Relaxed structures from a DFT study of interstitial H near the interface of SiO2 on 4H-SiC(1-100)

They can include metastable forms and reference structures, such as a clean host or a free molecule. Learned potentials proposed many of the starting structures, and made any amorphous part.

A periodic cell (C80H5O69Si112, charge +1), relaxed in r2SCAN:
266
Lattice="12.3112 0 0 0 10.0772 0 -0.1149 0.7693 25.09" pbc="T T T"
Si 7.631 5.172 0.185
Si 4.537 5.284 0.169
C 7.768 7.077 0.201
C 1.498 7.189 0.235
C 4.612 7.198 0.152
H 3.042 10.036 0.17
Si 10.758 5.15 0.345
Si 1.488 5.299 0.308
C 10.75 7.042 0.369
Si 6.17 7.78 1.047
Si 6.104 2.699 1.132
Si 3.035 2.79 1.119
C 9.162 4.548 1.127
C 6.083 4.583 1.052
Si 3.063 7.769 1.123
Si 9.193 2.704 1.221
Si 12.303 2.658 1.154
C -0.002 4.544 1.173
C 3.043 4.683 1.182
Si 9.221 7.766 1.192
Si 12.289 7.767 1.177
C 3.05 9.638 1.194
C 12.242 9.646 1.189
C 6.175 9.663 1.156
C 9.201 9.661 1.174
Si 1.505 0.203 2.034
Si 4.601 0.211 2.014
C 1.535 2.095 2.03
C 4.559 2.109 2.003
Si 7.673 0.197 2.081
Si 10.73 0.194 2.089
C 7.641 2.093 2.065
C 10.751 2.088 2.071
Si 6.117 5.225 2.869
Si 9.188 5.22 2.91
Si 12.29 5.209 2.943
Si 3.052 5.259 2.942
C 3.06 7.147 2.916
C 6.156 7.125 2.851
C 9.215 7.116 2.946
C 12.292 7.11 2.941
Si 1.519 2.715 3.81
Si 4.577 2.718 3.791
Si 7.659 2.714 3.822
Si 10.748 2.712 3.829
C 1.517 4.604 3.841
C 4.591 4.608 3.804
C 7.652 4.602 3.799
C 10.734 4.599 3.816
Si 7.672 7.744 3.804
Si 10.754 7.74 3.83
Si 1.519 7.755 3.817
Si 4.61 7.761 3.775
C 1.505 9.643 3.819
C 4.602 9.649 3.801
C 7.677 9.632 3.842
C 10.742 9.629 3.852
Si 3.053 0.193 4.687
Si 6.133 0.195 4.695
Si 9.21 0.19 4.729
Si 12.284 0.193 4.715
C 3.049 2.089 4.698
C 6.119 2.088 4.689
C 9.206 2.088 4.718
C 12.287 2.09 4.711
Si 1.508 5.234 5.61
Si 4.593 5.235 5.576
Si 7.665 5.234 5.578
Si 10.74 5.233 5.591
C 1.515 7.129 5.607
C 4.603 7.132 5.57
C 7.674 7.126 5.587
C 10.751 7.124 5.61
Si 3.046 2.714 6.464
Si 6.129 2.713 6.451
Si 9.211 2.715 6.488
Si 12.277 2.717 6.479
C 3.055 4.604 6.494
C 6.124 4.599 6.463
C 9.207 4.604 6.484
C 12.271 4.606 6.5
Si 3.062 7.749 6.471
Si -0.028 7.75 6.497
Si 6.14 7.751 6.462
Si 9.212 7.751 6.487
C -0.03 9.638 6.498
C 3.05 9.639 6.476
C 6.14 9.639 6.472
C 9.217 9.64 6.508
C 4.591 2.085 7.326
Si 4.601 10.268 7.328
C 1.498 2.089 7.361
C 7.665 2.088 7.356
C 10.753 2.098 7.402
Si 1.506 10.272 7.361
Si 7.675 10.272 7.367
Si 10.753 10.276 7.395
Si 6.128 5.23 8.226
C 6.151 7.122 8.239
Si 3.055 5.229 8.275
Si 9.209 5.237 8.26
Si 12.261 5.235 8.279
C -0.035 7.129 8.294
C 3.064 7.124 8.269
C 9.215 7.131 8.272
Si 1.483 2.712 9.123
Si 4.602 2.717 9.07
Si 7.665 2.715 9.119
C 7.656 4.602 9.101
Si 1.518 7.746 9.147
Si 4.629 7.73 9.126
C 4.616 9.618 9.1
Si 10.746 2.726 9.185
C 1.49 4.599 9.155
C 4.611 4.599 9.164
C 10.728 4.617 9.218
Si 7.678 7.754 9.15
Si 10.733 7.757 9.187
C 1.507 9.641 9.16
C 7.681 9.64 9.151
C 10.76 9.648 9.188
C 3.055 2.061 9.916
Si 3.096 10.262 9.918
C 6.108 2.075 9.963
C 9.194 2.088 10.028
Si 6.131 10.271 9.99
C -0.015 2.114 10.121
Si -0.028 10.295 10.085
Si 9.213 10.283 10.051
Si 7.645 5.238 10.847
Si 1.478 5.235 10.921
C 1.524 7.133 10.945
C 4.683 7.098 10.916
C 7.68 7.139 10.941
Si 4.656 5.205 10.974
Si 10.712 5.267 11.024
C 10.712 7.164 11.006
H 2.001 9.378 11.468
Si 3.033 2.705 11.616
Si 6.066 2.679 11.713
C 3.061 9.53 11.741
Si 9.197 2.694 11.798
C 3.032 4.588 11.752
C 9.116 4.57 11.784
Si 3.148 7.616 11.768
Si -0.038 7.761 11.834
Si 6.176 7.794 11.837
C 6.093 9.674 11.767
C 9.198 9.699 11.845
Si -0.04 2.779 11.931
C 6.203 4.547 11.864
C -0.049 4.664 11.94
Si 9.168 7.82 11.887
C -0.03 9.643 11.914
C 4.5 2.084 12.602
C 7.593 2.117 12.639
C 1.601 2.087 12.684
C 10.721 2.098 12.729
Si 4.572 10.295 12.672
Si 7.623 10.33 12.685
Si 1.441 10.317 12.84
Si 10.719 10.304 12.813
O 8.692 4.948 13.155
O 3.312 6.915 13.244
O 12.243 7.113 13.335
Si 7.15 4.452 13.535
Si 2.995 5.325 13.469
O 6.374 7.492 13.464
O 8.965 7.57 13.52
Si 0.078 5.512 13.637
H 10.648 2.497 13.751
O 7.294 2.836 13.89
O 2.116 2.565 13.969
H 4.516 9.771 14.046
Si 3.771 2.779 14.15
O 1.567 5.258 14.204
O 7.58 9.717 14.196
O 4.019 4.4 14.334
O 1.75 9.717 14.276
Si 7.643 8.085 14.353
O 10.822 9.832 14.377
O 11.378 5.086 14.813
O 6.641 5.129 14.872
O 4.195 2.059 15.501
Si 1.752 8.972 15.734
O 2.79 7.724 15.76
O 7.634 7.808 15.942
Si 11.17 9.406 15.915
O 0.219 8.507 15.966
Si 11.332 4.679 16.384
Si 6.114 5.154 16.401
O 11.019 3.091 16.458
O 5.074 6.399 16.472
O 9.935 8.668 16.604
O 11.52 0.611 16.808
O 2.267 10.076 16.804
Si 4.199 2.827 16.938
Si 3.99 7.515 16.858
O 5.492 3.767 16.956
O 2.958 3.852 17.09
O 0.456 4.928 17.131
O 10.127 5.456 17.105
O 4.62 9.02 17.103
O 7.43 5.256 17.277
Si 8.488 8.345 17.259
Si 11.697 2.034 17.482
O 0.94 2.42 17.708
Si 1.536 3.924 17.84
Si 3.593 10.136 17.761
O 4.173 1.563 17.952
Si 8.802 5.527 18.036
O 7.762 9.636 17.967
O 3.245 7.098 18.235
O 8.666 7.138 18.358
O 11.034 2.147 18.939
O 8.9 4.359 19.17
O 3.204 9.581 19.23
O 1.811 4.334 19.373
Si 8.021 10.2 19.507
Si 3.341 7.996 19.588
O 9.597 9.784 19.607
O 7.895 1.781 19.79
O 4.83 7.748 20.151
Si 8.567 3.239 20.335
O 11.697 8.148 20.34
Si 11.288 2.153 20.544
O 2.09 7.587 20.493
O 7.018 9.309 20.475
Si 10.677 9.367 20.735
Si 1.21 4.335 20.876
O 0.212 3.071 21.019
O 11.546 10.707 21.039
O 9.912 2.778 21.116
O 0.384 5.726 21.066
Si 0.606 7.333 21.078
Si 6.121 8.057 21.073
O 6.949 6.668 21.239
O 7.789 4.17 21.45
O 2.447 4.146 21.939
O 9.674 8.976 21.934
Si 7.811 5.641 22.167
O 9.25 6.423 22.357
O 5.496 8.335 22.531
O 0.609 7.899 22.579
Si 9.379 7.895 23.065
O 2.938 8.961 23.107
Si 2.751 4.51 23.485
Si 1.408 8.795 23.64
Si 4.476 8.93 23.609
O 7.314 5.469 23.715
O 0.776 10.311 23.682
O 4.968 10.496 23.734
O 4.102 5.422 23.751
O 7.65 0.905 23.853
O 10.5 0.878 23.883
O 1.465 5.425 23.901
O 8.002 8.248 23.9
H 10.703 5.497 24.027
O 10.655 8.137 24.043
Si 6.174 1.123 24.547
Si 11.989 1.045 24.558
Si 9.075 1.213 24.592
O 2.865 3.264 24.565
O 5.962 2.733 24.744
O -0.087 2.664 24.765
O 9.085 2.835 24.81

A periodic cell (C80H5O69Si112, charge +1), relaxed in HSE06:
266
Lattice="12.3112 0 0 0 10.0772 0 -0.1149 0.7693 25.09" pbc="T T T"
Si 7.627 5.156 0.192
Si 4.532 5.266 0.178
C 7.769 7.06 0.202
C 1.495 7.167 0.246
C 4.611 7.178 0.161
H 3.041 10.011 0.178
Si 1.484 5.278 0.32
Si 10.751 5.13 0.36
C 10.746 7.022 0.374
Si 6.101 2.678 1.138
Si 3.032 2.77 1.123
C 9.154 4.527 1.137
C 6.078 4.563 1.058
Si 3.062 7.746 1.131
Si 6.17 7.757 1.054
Si 12.299 2.633 1.16
Si 9.187 2.682 1.23
C 12.304 4.52 1.181
C 3.039 4.663 1.19
Si 9.218 7.742 1.203
Si 12.285 7.744 1.186
C 3.048 9.614 1.202
C 6.172 9.64 1.165
C 9.195 9.638 1.188
C 12.238 9.622 1.201
Si 1.503 0.178 2.04
Si 4.598 0.188 2.02
C 1.534 2.071 2.03
C 4.557 2.087 2.002
Si 7.667 0.175 2.09
Si 10.726 0.171 2.096
C 7.634 2.071 2.07
C 10.746 2.065 2.072
Si 3.048 5.236 2.948
Si 6.113 5.203 2.873
Si 9.181 5.197 2.916
Si 12.285 5.185 2.948
C 3.057 7.123 2.922
C 6.152 7.101 2.855
C 12.288 7.085 2.947
C 9.21 7.092 2.954
Si 1.517 2.691 3.805
Si 4.577 2.695 3.786
Si 7.65 2.692 3.823
Si 10.742 2.688 3.825
C 1.514 4.58 3.844
C 4.588 4.585 3.807
C 7.645 4.579 3.805
C 10.729 4.575 3.818
Si 1.516 7.731 3.819
Si 4.608 7.737 3.777
Si 7.665 7.72 3.808
Si 10.749 7.716 3.833
C 1.503 9.619 3.821
C 4.6 9.624 3.803
C 7.668 9.608 3.848
C 10.737 9.605 3.854
Si 3.053 0.167 4.686
Si 6.125 0.172 4.702
Si 9.203 0.166 4.724
Si 12.282 0.168 4.71
C 3.052 2.063 4.683
C 6.112 2.066 4.691
C 9.198 2.063 4.706
C 12.283 2.065 4.697
Si 1.505 5.211 5.61
Si 4.589 5.213 5.577
Si 7.656 5.212 5.581
Si 10.735 5.21 5.59
C 1.512 7.104 5.607
C 4.6 7.108 5.57
C 7.666 7.102 5.59
C 10.745 7.099 5.609
Si 3.055 2.69 6.438
Si 6.12 2.689 6.453
Si 9.198 2.691 6.467
Si 12.274 2.691 6.457
C 3.051 4.58 6.494
C 6.118 4.577 6.466
C 9.203 4.58 6.482
C 12.267 4.579 6.497
Si 3.061 7.723 6.471
Si 6.132 7.731 6.466
Si 9.204 7.727 6.481
Si 12.279 7.724 6.492
C 3.051 9.611 6.469
C 6.129 9.618 6.479
C 9.208 9.614 6.497
C 12.279 9.614 6.489
C 1.512 2.057 7.304
C 4.581 2.063 7.327
C 7.662 2.065 7.347
Si 1.512 10.237 7.348
Si 4.587 10.244 7.345
C 10.739 2.07 7.363
Si 7.668 10.249 7.36
Si 10.745 10.245 7.374
Si 6.117 5.212 8.227
C 6.14 7.104 8.242
Si 3.054 5.209 8.276
Si 9.201 5.217 8.256
Si 12.257 5.211 8.273
C 3.063 7.098 8.265
C 9.206 7.105 8.265
C 12.271 7.1 8.283
Si 1.525 2.685 9.033
Si 4.584 2.692 9.077
Si 7.654 2.696 9.107
Si 10.708 2.712 9.12
C 7.652 4.582 9.094
Si 1.516 7.718 9.135
Si 4.619 7.72 9.136
Si 7.67 7.737 9.143
C 1.508 9.6 9.135
C 4.589 9.605 9.117
C 7.679 9.622 9.138
C 1.478 4.568 9.158
C 4.602 4.581 9.169
C 10.727 4.595 9.223
Si 10.725 7.725 9.171
C 10.749 9.611 9.158
C -0.023 2.015 9.876
C 3.026 2.038 9.926
C 6.103 2.057 9.946
C 9.197 2.067 10.011
Si -0.021 10.211 10.037
Si 3.053 10.213 10
Si 6.124 10.251 9.981
Si 9.216 10.258 10.032
H 0.204 2.541 10.818
Si 7.639 5.229 10.834
Si 1.485 5.226 10.928
C 1.51 7.117 10.928
C 4.66 7.108 10.928
C 7.678 7.127 10.931
Si 4.645 5.214 10.973
Si 10.697 5.252 11.032
C 10.714 7.144 10.997
Si 3.018 2.704 11.627
Si 6.064 2.67 11.688
Si 9.191 2.686 11.77
C 6.203 4.541 11.844
C 3.025 4.584 11.751
C 9.109 4.559 11.785
Si 3.107 7.696 11.769
Si -0.028 7.782 11.792
Si 6.174 7.798 11.829
C 3.063 9.575 11.79
C 6.133 9.671 11.75
C 9.223 9.695 11.828
Si 9.167 7.813 11.869
C -0.019 9.659 11.861
C 12.249 4.688 12.016
Si -0.043 2.916 12.497
C 4.51 2.09 12.575
C 7.598 2.114 12.617
Si 4.591 10.275 12.642
Si 1.566 10.21 12.711
Si 7.642 10.324 12.655
C 1.623 2.059 12.786
C 10.676 2.081 12.816
Si 10.756 10.263 12.797
O 8.69 4.929 13.136
O 3.276 6.929 13.223
O -0.045 7.187 13.325
Si 7.144 4.437 13.51
Si 3.002 5.341 13.452
O 6.389 7.504 13.456
O 8.97 7.563 13.497
Si 0.096 5.621 13.686
H 10.4 2.371 13.846
O 7.313 2.822 13.853
O 2.206 2.467 14.042
H 4.625 9.831 14.049
Si 3.844 2.78 14.144
O 1.574 5.253 14.199
O 1.719 9.668 14.22
O 7.614 9.729 14.169
O 4.019 4.412 14.31
Si 7.659 8.102 14.333
O 10.844 9.781 14.353
O 6.605 5.096 14.839
O 11.41 5.179 14.863
O 4.347 2.114 15.493
Si 1.784 8.988 15.686
O 2.815 7.731 15.757
O 7.671 7.841 15.922
Si 11.202 9.41 15.903
O 0.255 8.527 15.995
O 11.07 3.139 16.443
Si 11.392 4.725 16.428
Si 6.149 5.167 16.388
O 5.117 6.415 16.473
O 9.968 8.693 16.621
O 11.527 0.66 16.735
O 2.328 10.108 16.73
Si 4.017 7.521 16.846
Si 4.272 2.839 16.944
O 5.537 3.815 17.028
O 3 3.823 17.085
O 0.527 4.939 17.147
O 4.653 9.019 17.089
O 7.525 5.269 17.163
O 10.211 5.485 17.192
Si 8.51 8.367 17.249
Si 11.72 2.052 17.459
O 0.959 2.425 17.708
Si 3.626 10.144 17.718
Si 1.588 3.911 17.847
O 4.229 1.557 17.93
Si 8.827 5.545 18.03
O 7.78 9.648 17.968
O 3.279 7.101 18.225
O 8.662 7.151 18.342
O 11.045 2.136 18.909
O 8.854 4.372 19.158
O 3.205 9.594 19.179
O 1.864 4.31 19.38
Si 8.015 10.206 19.512
Si 3.346 8.02 19.563
O 9.584 9.786 19.636
O 7.884 1.787 19.791
O 4.821 7.776 20.157
Si 8.549 3.25 20.323
O 11.7 8.165 20.356
Si 11.285 2.166 20.515
O 2.086 7.63 20.461
O 7.01 9.314 20.474
Si 10.674 9.376 20.753
Si 1.227 4.334 20.866
O 11.531 0.651 21.037
O 0.205 3.088 20.985
O 0.419 5.737 21.031
O 9.912 2.803 21.075
Si 0.62 7.346 21.066
Si 6.112 8.067 21.077
O 6.934 6.675 21.25
O 7.781 4.176 21.446
O 2.439 4.134 21.952
O 9.689 8.967 21.958
Si 7.797 5.643 22.171
O 9.236 6.419 22.36
O 5.492 8.341 22.537
O 0.632 7.878 22.578
Si 9.379 7.881 23.078
O 2.937 8.96 23.132
Si 2.745 4.496 23.498
Si 4.474 8.922 23.622
O 7.312 5.462 23.72
Si 1.407 8.777 23.652
O 0.762 10.284 23.695
O 4.092 5.406 23.764
O 4.965 10.484 23.752
O 7.648 0.886 23.872
O 10.492 0.856 23.906
O 1.459 5.404 23.916
O 8.008 8.228 23.923
H 10.687 5.481 24.041
O 10.651 8.101 24.062
Si 11.982 1.021 24.572
Si 6.174 1.105 24.561
Si 9.069 1.193 24.611
O 2.862 3.25 24.572
O -0.091 2.636 24.775
O 5.963 2.712 24.753
O 9.08 2.813 24.823

A periodic cell (C80H5O69Si112, net moment 1 μB), relaxed in HSE06:
266
Lattice="12.3112 0 0 0 10.0772 0 -0.1149 0.7693 25.09" pbc="T T T"
Si 7.625 5.154 0.193
Si 4.527 5.263 0.179
C 7.767 7.058 0.201
C 1.49 7.163 0.243
C 4.607 7.175 0.159
H 3.036 10.008 0.176
Si 1.479 5.273 0.32
Si 10.747 5.127 0.362
C 10.743 7.019 0.374
Si 6.096 2.674 1.138
Si 3.028 2.766 1.122
C 9.15 4.523 1.136
C 6.074 4.56 1.055
Si 3.057 7.742 1.133
Si 6.167 7.754 1.055
Si 12.295 2.628 1.159
Si 9.183 2.678 1.231
C 12.3 4.515 1.179
C 3.035 4.659 1.188
Si 9.215 7.739 1.204
Si 12.282 7.739 1.188
C 3.043 9.611 1.2
C 6.167 9.637 1.163
C 9.191 9.635 1.187
C 12.235 9.618 1.199
Si 1.5 0.174 2.042
Si 4.593 0.184 2.021
C 1.53 2.067 2.027
C 4.552 2.083 2.001
Si 7.662 0.171 2.092
Si 10.722 0.167 2.097
C 7.629 2.067 2.066
C 10.742 2.061 2.069
Si 3.044 5.232 2.95
Si 6.108 5.199 2.875
Si 9.177 5.192 2.919
Si 12.282 5.18 2.95
C 3.053 7.118 2.919
C 6.148 7.098 2.852
C 12.285 7.08 2.946
C 9.206 7.088 2.952
Si 1.513 2.686 3.808
Si 4.57 2.69 3.79
Si 7.644 2.687 3.823
Si 10.738 2.683 3.827
C 1.51 4.576 3.841
C 4.583 4.581 3.805
C 7.639 4.575 3.802
C 10.725 4.571 3.815
Si 1.512 7.726 3.823
Si 4.603 7.732 3.78
Si 7.661 7.715 3.811
Si 10.746 7.711 3.836
C 1.499 9.614 3.818
C 4.594 9.62 3.8
C 7.663 9.603 3.844
C 10.733 9.6 3.851
Si 3.047 0.163 4.69
Si 6.119 0.167 4.704
Si 9.198 0.161 4.724
Si 12.278 0.163 4.713
C 3.046 2.06 4.684
C 6.106 2.061 4.689
C 9.191 2.058 4.698
C 12.28 2.06 4.695
Si 1.501 5.205 5.614
Si 4.583 5.208 5.581
Si 7.652 5.206 5.584
Si 10.732 5.204 5.593
C 1.508 7.099 5.604
C 4.595 7.103 5.566
C 7.661 7.097 5.587
C 10.742 7.094 5.607
Si 3.043 2.685 6.45
Si 6.113 2.684 6.458
Si 9.194 2.684 6.464
Si 12.271 2.684 6.464
C 3.046 4.576 6.494
C 6.112 4.572 6.463
C 9.198 4.574 6.476
C 12.263 4.573 6.495
Si 3.056 7.719 6.475
Si 6.127 7.725 6.468
Si 9.201 7.72 6.484
Si 12.276 7.719 6.497
C 3.045 9.607 6.466
C 6.123 9.613 6.475
C 9.203 9.607 6.49
C 12.276 9.608 6.486
C 1.505 2.056 7.318
C 4.574 2.059 7.328
C 7.657 2.059 7.339
C 10.729 2.064 7.347
Si 4.58 10.24 7.348
Si 1.507 10.237 7.356
Si 7.664 10.243 7.359
Si 10.74 10.24 7.373
Si 6.112 5.205 8.23
C 6.136 7.098 8.238
Si 3.044 5.202 8.284
Si 9.202 5.207 8.258
Si 12.254 5.202 8.281
C 3.06 7.092 8.261
C 9.203 7.096 8.26
C 12.269 7.093 8.28
Si 1.497 2.679 9.071
Si 4.572 2.686 9.086
Si 7.656 2.688 9.104
Si 10.72 2.695 9.116
C 7.649 4.575 9.087
Si 1.513 7.713 9.14
Si 4.614 7.715 9.137
Si 7.668 7.729 9.141
C 1.504 9.593 9.13
C 4.583 9.601 9.114
C 7.674 9.615 9.13
C 10.743 9.598 9.147
C 1.475 4.566 9.162
C 4.596 4.575 9.168
C 10.723 4.584 9.215
Si 10.723 7.717 9.174
C -0.036 2.013 9.888
C 3.02 2.036 9.939
C 6.102 2.05 9.933
C 9.197 2.059 9.998
Si -0.03 10.225 10.026
Si 3.045 10.213 10.004
Si 6.121 10.246 9.976
Si 9.216 10.252 10.024
Si 7.645 5.22 10.83
H -0.008 2.426 10.896
Si 1.455 5.213 10.946
C 1.513 7.113 10.924
C 4.659 7.103 10.924
C 7.678 7.119 10.925
Si 4.635 5.206 10.976
Si 10.722 5.235 11.04
C 10.717 7.137 10.993
Si 2.996 2.697 11.654
Si 6.07 2.665 11.675
C 6.132 9.664 11.742
Si 9.217 2.673 11.766
C 6.204 4.536 11.834
C 3.018 4.581 11.753
C 9.115 4.551 11.772
Si 3.103 7.692 11.769
Si -0.023 7.785 11.793
Si 6.173 7.792 11.823
C 3.062 9.572 11.789
C -0.02 9.661 11.844
C 9.221 9.682 11.815
Si 9.173 7.806 11.858
C 12.246 4.703 12.026
C 4.53 2.09 12.562
C 7.605 2.109 12.594
Si 4.59 10.277 12.632
Si 7.647 10.323 12.636
Si 1.557 10.224 12.703
C 1.635 2.052 12.826
C 10.649 2.065 12.838
Si 10.76 10.272 12.779
Si -0.033 3.003 12.898
O 8.691 4.923 13.126
O 3.289 6.923 13.22
O -0.014 7.215 13.329
Si 7.15 4.424 13.494
Si 2.998 5.335 13.453
O 6.39 7.505 13.453
O 8.969 7.558 13.488
Si 0.095 5.631 13.683
H 10.243 2.254 13.847
O 7.322 2.812 13.838
H 4.626 9.833 14.04
O 2.296 2.36 14.097
Si 3.895 2.766 14.146
O 1.58 5.272 14.216
O 1.709 9.634 14.201
O 7.618 9.734 14.156
O 4.023 4.407 14.305
Si 7.665 8.109 14.317
O 10.845 9.745 14.333
O 6.593 5.077 14.823
O 11.407 5.344 14.921
O 4.47 2.147 15.496
Si 1.792 8.997 15.675
O 2.825 7.738 15.765
O 7.682 7.861 15.912
Si 11.205 9.429 15.886
O 0.265 8.564 16.035
Si 11.424 4.798 16.442
Si 6.18 5.177 16.378
O 11.072 3.217 16.453
O 5.152 6.43 16.476
O 9.978 8.723 16.641
O 11.502 0.717 16.676
O 2.361 10.129 16.702
Si 4.037 7.527 16.837
Si 4.325 2.854 16.944
O 3.03 3.811 17.077
O 5.569 3.854 17.086
O 7.592 5.277 17.098
O 4.676 9.023 17.086
O 0.572 4.97 17.155
Si 8.512 8.388 17.239
O 10.274 5.538 17.281
Si 11.717 2.093 17.422
O 0.96 2.441 17.691
Si 3.649 10.158 17.696
Si 1.616 3.915 17.829
O 4.263 1.564 17.924
Si 8.845 5.572 18.029
O 7.777 9.667 17.966
O 3.305 7.103 18.222
O 8.636 7.174 18.343
O 11.048 2.137 18.885
O 8.825 4.394 19.158
O 3.215 9.608 19.157
O 1.899 4.298 19.372
Si 3.354 8.036 19.547
Si 8.012 10.216 19.508
O 9.579 9.796 19.64
O 7.88 1.797 19.792
O 4.821 7.794 20.164
Si 8.545 3.263 20.314
O 2.089 7.655 20.445
O 11.703 8.176 20.352
Si 11.287 2.176 20.487
O 7.012 9.324 20.479
Si 10.675 9.386 20.749
Si 1.241 4.335 20.846
O 11.529 0.664 21.026
O 0.208 3.098 20.961
O 0.438 5.744 21.005
O 9.918 2.819 21.051
Si 0.628 7.354 21.051
Si 6.114 8.076 21.079
O 6.934 6.681 21.249
O 7.781 4.178 21.452
O 2.438 4.133 21.95
O 9.698 8.97 21.959
Si 7.796 5.648 22.169
O 9.237 6.423 22.355
O 5.496 8.344 22.542
O 0.639 7.872 22.569
Si 9.383 7.883 23.076
O 2.935 8.959 23.131
Si 2.74 4.494 23.496
Si 1.404 8.771 23.65
Si 4.472 8.92 23.624
O 7.311 5.466 23.718
O 0.755 10.277 23.69
O 4.087 5.406 23.761
O 4.96 10.484 23.751
O 7.643 0.884 23.871
O 10.487 0.852 23.905
O 1.454 5.402 23.913
O 8.012 8.227 23.922
H 10.682 5.483 24.041
O 10.656 8.096 24.061
Si 11.977 1.015 24.572
Si 6.169 1.103 24.563
Si 9.065 1.19 24.613
O 2.858 3.248 24.568
O -0.095 2.631 24.773
O 5.958 2.71 24.751
O 9.075 2.81 24.821
